Relaxed structures: F-43m InSb(111)A on P-3m1 CaMg2N2(0001)

4 cells of InSb(111)A on 7 of CaMg2N2(0001), with [01-1] along [5-4-10]; the film is strained by +1.0% and +1.0% in the plane and −0.6% along its normal. The learned potential PET-MAD placed the film on the substrate, for up to three pairs of terminations. DFT then relaxed up to 6 Å on each side of the interface, with the rest of the substrate held and the rest of the film rigid, and the same atoms of each slab alone.

The interface (21 Ca, 24 In, 42 Mg, 42 N and 24 Sb atoms), relaxed in r2SCAN+rVV10:
153
Lattice="-1.7616 9.1534 0 -7.0463 -6.1023 0 0 0 53.76" pbc="T T F"
Mg -7.046 -2.032 6.537
Mg -3.523 -2.032 6.537
Mg -5.285 1.019 6.537
Mg -1.761 1.019 6.537
Mg -7.046 4.07 6.537
Mg -3.523 4.07 6.537
Mg -1.761 7.121 6.537
N -7.046 -4.067 7.129
N -5.284 -1.016 7.129
N -1.761 -1.016 7.129
N -7.046 2.035 7.129
N -3.522 2.035 7.129
N -5.284 5.086 7.129
N -1.761 5.086 7.129
Ca -5.278 -3.047 8.73
Ca -7.04 0.004 8.73
Ca -3.516 0.004 8.73
Ca -8.801 3.055 8.73
Ca -5.278 3.055 8.73
Ca -1.755 3.055 8.73
Ca -3.516 6.106 8.73
N -7.045 -2.035 10.356
N -3.522 -2.034 10.356
N -5.284 1.017 10.356
N -1.761 1.017 10.356
N -7.045 4.068 10.356
N -3.522 4.068 10.356
N -1.761 7.119 10.356
Mg -7.046 -4.068 10.902
Mg -5.284 -1.017 10.902
Mg -1.761 -1.017 10.902
Mg -7.046 2.034 10.902
Mg -3.522 2.034 10.902
Mg -5.284 5.085 10.902
Mg -1.761 5.085 10.902
Mg -7.046 -2.034 12.591
Mg -3.523 -2.034 12.591
Mg -5.285 1.017 12.591
Mg -1.762 1.017 12.591
Mg -7.046 4.068 12.591
Mg -3.523 4.068 12.591
Mg -1.762 7.119 12.591
N -7.046 -4.068 13.149
N -5.285 -1.017 13.149
N -1.762 -1.017 13.149
N -7.046 2.034 13.149
N -3.523 2.034 13.149
N -5.285 5.085 13.149
N -1.762 5.085 13.149
Ca -5.285 -3.051 14.765
Ca -7.046 0 14.765
Ca -3.523 0 14.765
Ca 0 0 14.765
Ca -5.285 3.051 14.765
Ca -1.762 3.051 14.765
Ca -3.523 6.102 14.765
N -7.046 -2.034 16.382
N -3.523 -2.034 16.382
N -5.285 1.017 16.382
N -1.762 1.017 16.382
N -7.046 4.068 16.382
N -3.523 4.068 16.382
N -1.762 7.119 16.382
Mg -7.046 -4.068 16.94
Mg -5.285 -1.017 16.94
Mg -1.762 -1.017 16.94
Mg -7.046 2.034 16.94
Mg -3.523 2.034 16.94
Mg -5.285 5.085 16.94
Mg -1.762 5.085 16.94
Mg -7.05 -2.031 18.634
Mg -3.527 -2.033 18.643
Mg -5.285 1.017 18.637
Mg -1.766 1.008 18.628
Mg -7.037 4.071 18.628
Mg -3.523 4.063 18.63
Mg -1.766 7.125 18.634
N -7.043 -4.072 19.177
N -5.287 -1.023 19.201
N -1.763 -1.033 19.238
N -7.06 2.033 19.18
N -3.517 2.028 19.162
N -5.272 5.101 19.211
N -1.775 5.099 19.214
Ca -7.03 -6.023 20.791
Ca -5.358 -3.075 20.815
Ca -7.025 -0.01 20.793
Ca -3.52 0.042 20.815
Ca -1.752 3.016 20.779
Ca -5.29 3.053 20.788
Ca -3.516 6.043 20.821
N -5.28 1.031 22.224
N -7.049 -2.057 22.274
N -1.743 1.039 22.269
N -7.059 4.071 22.279
N -3.583 4.054 22.326
N -1.705 7.043 22.811
N -3.535 -1.952 22.864
Mg -5.446 -0.919 23.027
Mg -3.512 2.006 22.989
Mg -6.926 2.093 23.032
Mg -1.771 4.877 23.022
Mg -7.045 -4.063 23.091
Mg -1.678 -0.87 23.103
Mg -5.346 5.035 23.063
In -1.567 6.779 25.145
In -3.615 -1.709 25.164
Sb -5.681 0.691 25.727
Sb -5.136 -4.006 25.846
In -4.654 3.41 25.762
Sb -1.886 3.878 25.836
Sb -1.336 -0.154 25.969
In -5.736 0.779 28.618
In -4.846 -3.83 28.686
In -1.371 -0.715 28.735
In -2.141 3.889 28.682
Sb -6.557 -1.755 29.616
Sb -3.111 1.357 29.605
Sb -7.506 2.79 29.614
Sb -3.968 5.869 29.599
In -6.615 -1.744 32.44
In -3.092 1.307 32.44
In -7.496 2.833 32.44
In -3.973 5.884 32.44
Sb -3.972 -1.235 33.357
Sb -0.449 1.816 33.357
Sb -4.853 3.342 33.357
Sb -1.33 6.393 33.357
In -3.973 -1.236 36.187
In -0.449 1.816 36.187
In -4.853 3.341 36.187
In -1.33 6.392 36.187
Sb -4.853 -3.778 37.104
Sb -1.33 -0.727 37.104
Sb -5.734 0.799 37.104
Sb -2.211 3.85 37.104
In -4.853 -3.778 39.934
In -1.33 -0.727 39.934
In -5.734 0.798 39.934
In -2.211 3.85 39.934
Sb -6.615 -1.744 40.851
Sb -3.092 1.308 40.851
Sb -7.495 2.833 40.851
Sb -3.972 5.884 40.851
In -6.569 -1.638 43.707
In -3.206 1.271 43.706
In -7.409 2.726 43.707
In -3.967 5.87 43.722
Sb -0.443 1.805 44.335
Sb -3.952 -1.262 44.727
Sb -4.839 3.346 44.73
Sb -1.344 6.376 44.728
In -0.491 1.79 47.272

The strained slab of F-43m InSb(111)A alone (24 In and 24 Sb atoms), relaxed in r2SCAN+rVV10:
48
Lattice="-1.7616 9.1534 0 -7.0463 -6.1023 0 0 0 34.56" pbc="T T F"
Sb -5.198 -3.852 6.54
In -3.82 -1.391 6.533
Sb -1.207 -0.328 6.538
In -4.801 3.529 6.532
Sb -2.008 3.59 6.538
In -1.572 6.375 6.533
Sb -5.752 0.786 6.59
In -4.868 -3.768 9.395
In -1.33 -0.694 9.392
In -2.212 3.856 9.394
In -5.741 0.809 9.462
Sb -3.977 5.903 10.343
Sb -6.624 -1.74 10.369
Sb -3.094 1.325 10.37
Sb -7.503 2.851 10.371
In -6.624 -1.73 13.189
In -3.101 1.321 13.189
In -7.505 2.847 13.189
In -3.982 5.898 13.189
Sb -3.981 -1.221 14.106
Sb -0.458 1.83 14.106
Sb -4.862 3.356 14.106
Sb -1.339 6.407 14.106
In -3.982 -1.222 16.936
In -0.458 1.83 16.936
In -4.862 3.355 16.936
In -1.339 6.406 16.936
Sb -4.862 -3.764 17.853
Sb -1.339 -0.713 17.853
Sb -5.743 0.813 17.853
Sb -2.22 3.864 17.853
In -4.862 -3.764 20.683
In -1.339 -0.713 20.683
In -5.743 0.813 20.683
In -2.22 3.864 20.683
Sb -6.624 -1.73 21.6
Sb -3.101 1.322 21.6
Sb -7.505 2.847 21.6
Sb -3.981 5.898 21.6
In -6.578 -1.624 24.456
In -3.215 1.286 24.455
In -7.418 2.74 24.456
In -3.977 5.884 24.47
Sb -0.452 1.819 25.084
Sb -3.962 -1.248 25.476
Sb -4.848 3.36 25.479
Sb -1.353 6.39 25.477
In -0.5 1.804 28.021

The interface (21 Ca, 24 In, 42 Mg, 42 N and 24 Sb atoms), relaxed in r2SCAN+rVV10:
153
Lattice="-1.7616 9.1534 0 -7.0463 -6.1023 0 0 0 53.76" pbc="T T F"
Mg -7.046 -2.032 7.023
Mg -3.523 -2.032 7.023
Mg -5.285 1.019 7.023
Mg -1.761 1.019 7.023
Mg -7.046 4.07 7.023
Mg -3.523 4.07 7.023
Mg -1.761 7.121 7.023
N -7.046 -4.067 7.614
N -5.284 -1.016 7.614
N -1.761 -1.016 7.614
N -7.046 2.035 7.614
N -3.522 2.035 7.614
N -5.284 5.086 7.614
N -1.761 5.086 7.614
Ca -5.278 -3.047 9.216
Ca -7.04 0.004 9.216
Ca -3.516 0.004 9.216
Ca -8.801 3.055 9.216
Ca -5.278 3.055 9.216
Ca -1.755 3.055 9.216
Ca -3.516 6.106 9.216
N -7.045 -2.035 10.842
N -3.522 -2.034 10.842
N -5.284 1.017 10.842
N -1.761 1.017 10.842
N -7.045 4.068 10.842
N -3.522 4.068 10.842
N -1.761 7.119 10.842
Mg -7.046 -4.068 11.387
Mg -5.284 -1.017 11.387
Mg -1.761 -1.017 11.387
Mg -7.046 2.034 11.387
Mg -3.522 2.034 11.387
Mg -5.284 5.085 11.387
Mg -1.761 5.085 11.387
Mg -7.046 -2.034 13.076
Mg -3.523 -2.034 13.076
Mg -5.285 1.017 13.076
Mg -1.762 1.017 13.076
Mg -7.046 4.068 13.076
Mg -3.523 4.068 13.076
Mg -1.762 7.119 13.076
N -7.046 -4.068 13.634
N -5.285 -1.017 13.634
N -1.762 -1.017 13.634
N -7.046 2.034 13.634
N -3.523 2.034 13.634
N -5.285 5.085 13.634
N -1.762 5.085 13.634
Ca -5.285 -3.051 15.251
Ca -7.046 0 15.251
Ca -3.523 0 15.251
Ca 0 0 15.251
Ca -5.285 3.051 15.251
Ca -1.762 3.051 15.251
Ca -3.523 6.102 15.251
N -7.046 -2.034 16.867
N -3.523 -2.034 16.867
N -5.285 1.017 16.867
N -1.762 1.017 16.867
N -7.046 4.068 16.867
N -3.523 4.068 16.867
N -1.762 7.119 16.867
Mg -7.046 -4.068 17.426
Mg -5.285 -1.017 17.426
Mg -1.762 -1.017 17.426
Mg -7.046 2.034 17.426
Mg -3.523 2.034 17.426
Mg -5.285 5.085 17.426
Mg -1.762 5.085 17.426
Mg -7.026 -2.052 19.128
Mg -3.54 -2.033 19.129
Mg -5.282 1.036 19.133
Mg -1.766 1.01 19.112
Mg -7.044 4.076 19.129
Mg -3.535 4.06 19.117
Mg -1.748 7.123 19.102
N -1.753 5.083 19.65
N -7.048 -4.082 19.69
N -5.285 -1.009 19.689
N -1.759 -1.02 19.666
N -7.05 2.043 19.688
N -3.519 2.034 19.674
N -5.29 5.087 19.689
Ca -1.784 3.061 21.243
Ca -3.478 6.112 21.209
Ca -7.026 -0.032 21.255
Ca -3.538 0.01 21.305
Ca -0.025 -0.017 21.275
Ca -5.239 -3.072 21.412
Ca -5.289 3.099 21.364
N -3.445 4.051 22.733
N -1.819 7.069 22.817
N -7.008 -2.024 22.868
N -3.468 -1.974 22.875
N -5.31 1.017 22.865
N -1.842 1.036 22.906
N -7.289 3.959 22.909
Mg -7.267 -3.985 23.537
Mg -5.256 -1.003 23.545
Mg -1.731 -0.963 23.499
Mg -7.129 1.811 23.511
Mg -3.571 2.064 23.5
Mg -1.711 5.058 23.489
Mg -4.581 5.425 23.731
Sb -6.689 4.27 24.899
In -3.091 5.282 26.337
In -5.763 -2.959 26.979
In -6.646 2.321 27.067
In -2.242 0.616 27.356
Sb -5.008 -0.063 27.514
Sb -1.426 3.276 27.773
Sb -2.221 7.652 27.851
Sb -5.395 4.678 28.089
In -4.946 0.065 30.5
In -1.417 3.132 30.63
In -2.297 7.704 30.675
In -5.819 4.654 30.813
Sb -6.698 -5.008 31.575
Sb -3.175 -1.956 31.575
Sb -7.579 -0.431 31.575
Sb -4.056 2.62 31.575
In -6.699 -5.008 34.405
In -3.175 -1.957 34.405
In -7.579 -0.431 34.405
In -4.056 2.62 34.405
Sb -5.817 -2.465 35.322
Sb -2.294 0.586 35.322
Sb -6.698 2.112 35.322
Sb -3.175 5.163 35.322
In -5.818 -2.465 38.152
In -2.295 0.586 38.152
In -6.699 2.112 38.152
In -3.175 5.163 38.152
Sb -4.936 0.078 39.069
Sb -1.413 3.129 39.069
Sb -5.817 4.654 39.069
Sb -2.294 7.705 39.069
In -4.937 0.078 41.899
In -1.414 3.129 41.899
In -5.818 4.654 41.899
In -2.295 7.705 41.899
Sb -6.687 -5.022 42.828
Sb -3.175 -1.958 42.767
Sb -7.572 -0.416 42.827
Sb -4.072 2.614 42.827
In -7.109 -4.542 45.583
In -3.176 -1.965 45.586
In -7.784 -1.042 45.576
In -3.441 2.726 45.58
Sb -3.233 5.214 46.848
Sb -5.731 -2.459 46.854
Sb -2.325 0.495 46.854

The strained slab of F-43m InSb(111)A alone (24 In and 24 Sb atoms), relaxed in r2SCAN+rVV10:
48
Lattice="-1.7616 9.1534 0 -7.0463 -6.1023 0 0 0 35.84" pbc="T T F"
Sb -5.785 4.615 6.769
In -5.494 -2.853 8.764
In -6.51 2.523 8.776
In -3.588 5.03 8.764
In -2.264 0.546 9.461
Sb -5.032 0.016 9.604
Sb -1.339 3.215 9.599
Sb -2.178 7.571 9.604
Sb -5.781 4.631 10.509
In -4.939 0.051 12.543
In -1.366 3.146 12.542
In -2.235 7.657 12.543
In -5.783 4.633 13.183
Sb -6.663 -5.026 13.611
Sb -3.14 -1.975 13.611
Sb -7.544 -0.45 13.611
Sb -4.021 2.602 13.611
In -6.664 -5.026 16.441
In -3.141 -1.975 16.441
In -7.545 -0.45 16.441
In -4.021 2.602 16.441
Sb -5.783 -2.484 17.358
Sb -2.259 0.568 17.358
Sb -6.663 2.093 17.358
Sb -3.14 5.144 17.358
In -5.783 -2.484 20.188
In -2.26 0.568 20.188
In -6.664 2.093 20.188
In -3.141 5.144 20.188
Sb -4.902 0.059 21.105
Sb -1.379 3.11 21.105
Sb -5.783 4.636 21.105
Sb -2.259 7.687 21.105
In -4.902 0.059 23.935
In -1.379 3.11 23.935
In -5.783 4.636 23.935
In -2.26 7.687 23.935
Sb -3.14 -1.977 24.803
Sb -6.653 -5.04 24.864
Sb -7.538 -0.435 24.864
Sb -4.038 2.596 24.864
In -7.075 -4.561 27.619
In -3.141 -1.984 27.622
In -7.75 -1.061 27.613
In -3.406 2.708 27.616
Sb -5.696 -2.478 28.891
Sb -2.29 0.477 28.891
Sb -3.198 5.195 28.884
